Relaxed surfaces of LiGaMgO3 (Cmc21)

Miller indices refer to the conventional cell with roughly a = 3.2 Å, b = 16.5 Å, c = 5.0 Å. A slab's termination, or an adsorbate's site, needn't be the most stable one. Unless it was free, the lattice is the bulk crystal's, which may come from another functional.

A (010) slab (4 Ga, 4 Li, 4 Mg and 12 O atoms), relaxed in r2SCAN+rVV10:
24
Lattice="3.1437 0 0 0 5.0843 0 0 0 28.9955" pbc="T T F"
O 0 3.188 7.346
Li 0 5.061 7.299
Ga 1.572 2.515 8.024
O 1.572 0.684 8.074
O 1.572 3.079 9.868
Mg 1.572 5.063 9.87
O 0 0.541 10.919
Mg 0 2.525 10.915
O 0 3.225 12.692
Ga 0 5.043 12.747
O 1.572 0.616 13.484
Li 1.572 2.596 13.614
Li 1.572 0.054 15.381
O 1.572 3.158 15.512
Ga 0 2.501 16.248
O 0 0.683 16.303
O 0 3.083 18.077
Mg 0 5.067 18.08
O 1.572 0.537 19.128
Mg 1.572 2.52 19.125
O 1.572 3.226 20.921
Ga 1.572 5.057 20.972
O 0 0.646 21.649
Li 0 2.519 21.696

A (010) slab (6 Ga, 6 Li, 6 Mg and 18 O atoms), relaxed in r2SCAN+rVV10 with the first 14 atoms held:
36
Lattice="3.1437 0 0 0 5.0843 0 0 0 37.2208" pbc="T T F"
Li 1.572 2.591 13.61
Li 1.572 0.049 15.385
O 1.572 3.156 15.505
O 0 0.677 16.317
Ga 0 2.498 16.25
O 0 3.084 18.078
Mg 0 5.063 18.092
O 1.572 0.542 19.142
Mg 1.572 2.52 19.129
O 1.572 3.219 20.904
Ga 1.572 5.04 20.971
O 0 0.613 21.716
Li 0 2.591 21.836
Li 0 0.049 23.611
O 0 3.188 7.346
Li 0 5.061 7.299
Ga 1.572 2.515 8.024
O 1.572 0.684 8.074
O 1.572 3.079 9.868
Mg 1.572 5.063 9.87
O 0 0.541 10.919
Mg 0 2.525 10.915
O 0 3.225 12.692
Ga 0 5.043 12.747
O 1.572 0.616 13.484
O 0 3.158 23.737
O 1.572 0.683 24.529
Ga 1.572 2.501 24.474
O 1.572 3.083 26.302
Mg 1.572 5.067 26.305
O 0 0.537 27.353
Mg 0 2.52 27.351
O 0 3.226 29.147
Ga 0 5.057 29.197
O 1.572 0.646 29.875
Li 1.572 2.519 29.922
